Relaxed structures: Fm-3m Au(100) on Fm-3m ThSe(100)

2 cells of Au(100) on 1 of ThSe(100), with [010] along [011]; the film is strained by +1.9% and +1.9% in the plane and −3.6% along its normal. The learned potential PET-MAD placed the film on the substrate, for up to three pairs of terminations. DFT then relaxed up to 6 Å on each side of the interface, with the rest of the substrate held and the rest of the film rigid, and the same atoms of each slab alone.

The strained slab of Fm-3m Au(100) alone (Au12), relaxed in r2SCAN+rVV10:
12
Lattice="4.1905 0 0 0 4.1905 0 0 0 23.04" pbc="T T F"
Au 4.176 2.076 6.598
Au 2.081 4.173 6.598
Au 2.08 2.077 8.565
Au 4.175 4.172 8.564
Au 4.175 2.077 10.534
Au 2.08 4.173 10.534
Au 2.079 2.077 12.515
Au 4.175 4.172 12.515
Au 4.171 2.072 14.518
Au 2.076 4.167 14.518
Au 2.077 2.073 16.478
Au 4.173 4.168 16.478
